Relaxed structures: Mg3PdGa2Al3

In Mg3PdGa2Al3, every Mg atom was replaced by Li, Zn or Hg. Each began in the structure of Mg3PdGa2Al3, and the atoms and the lattice relaxed within its symmetry.

Mg3PdGa2Al3 (P-62m), relaxed in PBEsol (our DFT code):
{"group": "P-62m", "cell": {"a": 6.858, "c": 3.901}, "sites": [["Al", "3g", 0, 0.2463, 0.5], ["Ga", "2d", "1/3", "2/3", 0.5], ["Mg", "3f", 0, 0.6004, 0], ["Pd", "1a", 0, 0, 0]]}

Mg3PdGa2Al3 (P-62m), relaxed in r2SCAN-L (VASP):
{"group": "P-62m", "cell": {"a": 6.809, "c": 3.946}, "sites": [["Al", "3g", 0, 0.2465, 0.5], ["Ga", "2d", "1/3", "2/3", 0.5], ["Mg", "3f", 0, 0.5992, 0], ["Pd", "1a", 0, 0, 0]]}

Mg3PdGa2Al3 (P-62m), relaxed in HSE06 (our DFT code):
{"group": "P-62m", "cell": {"a": 6.893, "c": 3.922}, "sites": [["Al", "3g", 0, 0.246, 0.5], ["Ga", "2d", "1/3", "2/3", 0.5], ["Mg", "3f", 0, 0.6021, 0], ["Pd", "1a", 0, 0, 0]]}

Li3PdGa2Al3 (P-62m), relaxed in r2SCAN (our DFT code):
{"group": "P-62m", "cell": {"a": 7.413, "c": 2.895}, "sites": [["Al", "3g", 0, 0.2887, 0.5], ["Ga", "2d", "1/3", "2/3", 0.5], ["Li", "3f", 0, 0.6272, 0], ["Pd", "1a", 0, 0, 0]]}

Li3PdGa2Al3 (P-62m), relaxed in r2SCAN-L (VASP):
{"group": "P-62m", "cell": {"a": 7.396, "c": 2.901}, "sites": [["Al", "3g", 0, 0.2906, 0.5], ["Ga", "2d", "1/3", "2/3", 0.5], ["Li", "3f", 0, 0.6281, 0], ["Pd", "1a", 0, 0, 0]]}

Li3PdGa2Al3 (P-62m), relaxed in HSE06 (our DFT code):
{"group": "P-62m", "cell": {"a": 7.436, "c": 2.897}, "sites": [["Al", "3g", 0, 0.2878, 0.5], ["Ga", "2d", "1/3", "2/3", 0.5], ["Li", "3f", 0, 0.6281, 0], ["Pd", "1a", 0, 0, 0]]}

Li3PdGa2Al3 (P-62m), relaxed in optB88-vdW (CP2K):
{"group": "P-62m", "cell": {"a": 7.456, "c": 2.977}, "sites": [["Al", "3g", 0, 0.2861, 0.5], ["Ga", "2d", "1/3", "2/3", 0.5], ["Li", "3f", 0, 0.6269, 0], ["Pd", "1a", 0, 0, 0]]}

Zn3PdGa2Al3 (P-62m), relaxed in r2SCAN (our DFT code):
{"group": "P-62m", "cell": {"a": 7.156, "c": 3.206}, "sites": [["Al", "3g", 0, 0.2803, 0.5], ["Ga", "2d", "1/3", "2/3", 0.5], ["Pd", "1a", 0, 0, 0], ["Zn", "3f", 0, 0.629, 0]]}

Zn3PdGa2Al3 (P-62m), relaxed in r2SCAN-L (VASP):
{"group": "P-62m", "cell": {"a": 7.161, "c": 3.232}, "sites": [["Al", "3g", 0, 0.2808, 0.5], ["Ga", "2d", "1/3", "2/3", 0.5], ["Pd", "1a", 0, 0, 0], ["Zn", "3f", 0, 0.6281, 0]]}

Zn3PdGa2Al3 (P-62m), relaxed in HSE06 (our DFT code):
{"group": "P-62m", "cell": {"a": 7.204, "c": 3.242}, "sites": [["Al", "3g", 0, 0.277, 0.5], ["Ga", "2d", "1/3", "2/3", 0.5], ["Pd", "1a", 0, 0, 0], ["Zn", "3f", 0, 0.6301, 0]]}

Zn3PdGa2Al3 (P-62m), relaxed in optB88-vdW (CP2K):
{"group": "P-62m", "cell": {"a": 7.237, "c": 3.357}, "sites": [["Al", "3g", 0, 0.2745, 0.5], ["Ga", "2d", "1/3", "2/3", 0.5], ["Pd", "1a", 0, 0, 0], ["Zn", "3f", 0, 0.6278, 0]]}

Hg3PdGa2Al3 (P-62m), relaxed in r2SCAN (our DFT code):
{"group": "P-62m", "cell": {"a": 7.085, "c": 3.931}, "sites": [["Al", "3g", 0, 0.2478, 0.5], ["Ga", "2d", "1/3", "2/3", 0.5], ["Hg", "3f", 0, 0.6057, 0], ["Pd", "1a", 0, 0, 0]]}

Hg3PdGa2Al3 (P-62m), relaxed in r2SCAN-L (VASP):
{"group": "P-62m", "cell": {"a": 7.095, "c": 4.016}, "sites": [["Al", "3g", 0, 0.2443, 0.5], ["Ga", "2d", "1/3", "2/3", 0.5], ["Hg", "3f", 0, 0.6009, 0], ["Pd", "1a", 0, 0, 0]]}

Hg3PdGa2Al3 (P-62m), relaxed in HSE06 (our DFT code):
{"group": "P-62m", "cell": {"a": 7.127, "c": 3.922}, "sites": [["Al", "3g", 0, 0.2472, 0.5], ["Ga", "2d", "1/3", "2/3", 0.5], ["Hg", "3f", 0, 0.6071, 0], ["Pd", "1a", 0, 0, 0]]}

Hg3PdGa2Al3 (P-62m), relaxed in optB88-vdW (CP2K):
{"group": "P-62m", "cell": {"a": 7.318, "c": 3.929}, "sites": [["Al", "3g", 0, 0.2473, 0.5], ["Ga", "2d", "1/3", "2/3", 0.5], ["Hg", "3f", 0, 0.6049, 0], ["Pd", "1a", 0, 0, 0]]}

Hg3PdGa2Al3 (P-62m), held on the lattice of Mg3PdGa2Al3, relaxed in PBEsol (our DFT code):
{"group": "P-62m", "cell": {"a": 6.858, "c": 3.901}, "sites": [["Al", "3g", 0, 0.248, 0.5], ["Ga", "2d", "1/3", "2/3", 0.5], ["Hg", "3f", 0, 0.5985, 0], ["Pd", "1a", 0, 0, 0]]}

Hg3PdGa2Al3 (P-62m), held on the lattice of Mg3PdGa2Al3, relaxed in r2SCAN (our DFT code):
{"group": "P-62m", "cell": {"a": 6.833, "c": 3.945}, "sites": [["Al", "3g", 0, 0.2472, 0.5], ["Ga", "2d", "1/3", "2/3", 0.5], ["Hg", "3f", 0, 0.5976, 0], ["Pd", "1a", 0, 0, 0]]}

Hg3PdGa2Al3 (P-62m), held on the lattice of Mg3PdGa2Al3, relaxed in r2SCAN-L (VASP):
{"group": "P-62m", "cell": {"a": 6.807, "c": 3.945}, "sites": [["Al", "3g", 0, 0.2465, 0.5], ["Ga", "2d", "1/3", "2/3", 0.5], ["Hg", "3f", 0, 0.5939, 0], ["Pd", "1a", 0, 0, 0]]}

Hg3PdGa2Al3 (P-62m), held on the lattice of Mg3PdGa2Al3, relaxed in HSE06 (our DFT code):
{"group": "P-62m", "cell": {"a": 6.893, "c": 3.922}, "sites": [["Al", "3g", 0, 0.2472, 0.5], ["Ga", "2d", "1/3", "2/3", 0.5], ["Hg", "3f", 0, 0.6003, 0], ["Pd", "1a", 0, 0, 0]]}

Hg3PdGa2Al3 (P-62m), held on the lattice of Mg3PdGa2Al3, relaxed in optB88-vdW (CP2K):
{"group": "P-62m", "cell": {"a": 6.965, "c": 3.949}, "sites": [["Al", "3g", 0, 0.2475, 0.5], ["Ga", "2d", "1/3", "2/3", 0.5], ["Hg", "3f", 0, 0.5971, 0], ["Pd", "1a", 0, 0, 0]]}
